Relaxed structures from a DFT study of the aqueous cleavage of the Si-N bond of Si(NH2)(OH)2-NH2 (a cluster model of silicon nitride) by water (helped by H3PO4); 3 further explicit waters

They can include metastable forms and fragments. Learned potentials proposed many of the starting structures.

The reactants' complex (17 H, 2 N, 10 O, 1 P and 1 Si atoms, singlet), relaxed in B3LYP-D4 in a continuum of water:
31
pbc="F F F"
N 0.103 3.635 0.859
Si 0.371 2.061 0.347
O 0.286 0.977 1.554
O 1.725 1.964 -0.522
N -0.955 1.479 -0.795
O 3.074 -2.71 -1.616
O 0.756 -1.637 0.998
P -0.153 -2.2 -0.198
O -0.237 -1.142 -1.283
O 0.701 -3.446 -0.689
O -1.466 -2.718 0.312
O -3.278 -0.887 1.096
O -1.971 0.755 2.782
O 2.085 -0.16 -2.097
H 0.238 4.442 0.254
H -0.465 3.851 1.675
H -0.573 0.894 2.095
H -0.793 0.464 -1.039
H -1.89 1.538 -0.371
H -0.998 2.01 -1.674
H 3.748 -2.709 -0.919
H 2.893 -1.759 -1.804
H 0.596 -0.683 1.221
H 1.912 1.191 -1.128
H 1.617 -3.205 -1.03
H -2.621 -1.561 0.772
H -3.561 -0.407 0.303
H -2.485 0.135 2.193
H -1.923 0.316 3.646
H 1.189 -0.561 -1.905
H 2.079 0.071 -3.039

The products' complex (17 H, 2 N, 10 O, 1 P and 1 Si atoms, singlet), relaxed in B3LYP-D4 in a continuum of water:
31
pbc="F F F"
N 0.439 2.952 -0.556
Si 1.004 1.392 -1.362
O -0.253 0.455 -1.484
O 1.564 1.89 -2.823
N -0.061 -2.116 -2.259
O 2.26 0.911 -0.454
O -1.671 -2.221 1.123
P -1.821 -0.759 1.437
O -0.691 -0.125 2.22
O -3.197 -0.636 2.269
O -2.139 0.101 0.146
O 0.682 -3.137 0.273
O -0.199 2.495 2.117
O 1.807 -0.856 1.438
H 1.165 3.679 -0.546
H 0.157 2.798 0.45
H -1.339 0.258 -0.501
H 2.464 2.244 -2.887
H -0.142 -1.083 -2.006
H 0.6 -2.24 -3.033
H 2.103 0.227 0.271
H -0.43 1.527 2.18
H -0.203 -2.873 0.653
H -0.373 3.36 -1.035
H -3.384 0.263 2.586
H 0.827 -4.059 0.532
H -0.975 -2.482 -2.542
H 0.276 -2.636 -1.419
H -0.997 2.966 2.401
H 0.925 -0.57 1.789
H 1.603 -1.724 1.023

An intermediate (17 H, 2 N, 10 O, 1 P and 1 Si atoms, singlet), relaxed in B3LYP-D4 in a continuum of water:
31
pbc="F F F"
N -2.289 -0.329 0.119
Si -1.353 0.112 -1.285
O -2.015 0.461 -2.784
O 0.278 0.462 -1.084
N -1.761 2.033 -0.869
O -0.599 -0.268 2.305
O 2.075 -1.327 -0.747
P 1.719 -2.301 0.438
O 1.594 -1.425 1.748
O 2.752 -3.346 0.602
O 0.284 -2.873 0.147
O 1.161 2.497 0.391
O -1.023 -1.586 -1.629
O 2.984 1.048 1.84
H -2.64 -1.286 0.137
H -3.027 0.297 0.437
H -2.108 -0.299 -3.376
H 0.574 1.28 -0.6
H -1.47 2.323 0.07
H -2.763 2.234 -0.947
H -1.056 -0.729 3.025
H -1.229 -0.302 1.521
H 1.377 -0.595 -0.915
H 0.68 -0.984 1.947
H -1.293 2.664 -1.527
H 1.868 2.035 0.909
H 1.615 3.208 -0.086
H -0.51 -1.747 -2.435
H -0.274 -2.371 -0.564
H 2.605 0.144 1.813
H 3.843 0.971 1.398

An intermediate (17 H, 2 N, 10 O, 1 P and 1 Si atoms, singlet), relaxed in B3LYP-D4 in a continuum of water:
31
pbc="F F F"
N 0.719 2.591 -2.126
Si 1.149 0.833 -1.425
O -0.489 0.526 -1.352
O 1.988 0.572 -2.836
N 1.584 -0.947 -0.738
O 1.848 1.581 -0.138
O -0.301 -1.409 1.36
P -0.86 -0.287 2.207
O 0.025 0.233 3.3
O -2.24 -0.727 2.876
O -1.294 0.925 1.244
O -3.861 -1.658 0.956
O -1.718 -1.857 -0.838
O 2.525 0.415 2.206
H 0.118 3.117 -1.483
H 0.224 2.543 -3.021
H -1.041 0.818 0.292
H 2.441 -0.272 -2.969
H 1.037 -1.146 0.125
H 2.576 -1.052 -0.505
H 2.124 1.095 0.681
H -1.174 -1.849 -0.002
H -4.506 -0.992 0.669
H 1.556 3.162 -2.28
H -2.898 -1.072 2.201
H -3.231 -1.749 0.204
H -0.854 -0.392 -1.344
H 1.359 -1.703 -1.394
H -1.532 -2.702 -1.275
H 1.657 0.37 2.686
H 3.069 1.031 2.719

An intermediate (17 H, 2 N, 10 O, 1 P and 1 Si atoms, singlet), relaxed in B3LYP-D4 in a continuum of water:
31
pbc="F F F"
N -1.912 2.398 0.727
Si -0.494 1.503 0.42
O 0.43 0.798 1.612
O 0.131 1.313 -1.105
N 0.595 3.11 0.601
O -2.559 -0.486 -2.138
O 2.028 -2.213 -0.86
P 0.483 -2.295 -1.213
O 0.099 -1.228 -2.207
O 0.364 -3.754 -1.861
O -0.359 -2.331 0.043
O -1.592 -0.053 0.283
O 2.793 -0.106 0.502
O 0.091 -1.7 2.63
H -1.933 3.402 0.875
H -2.829 1.972 0.819
H 0.193 -0.075 2.015
H 0.51 3.548 1.524
H 1.587 2.895 0.469
H 0.359 3.827 -0.093
H -1.643 -0.799 -2.338
H -2.697 0.283 -2.711
H 2.311 -1.393 -0.338
H 0.083 0.426 -1.529
H 0.806 -3.848 -2.722
H -1.115 -0.948 0.274
H -2.124 -0.085 -0.568
H 1.996 0.263 0.955
H 3.398 -0.362 1.216
H 0.047 -2.102 1.729
H 0.953 -1.962 2.988
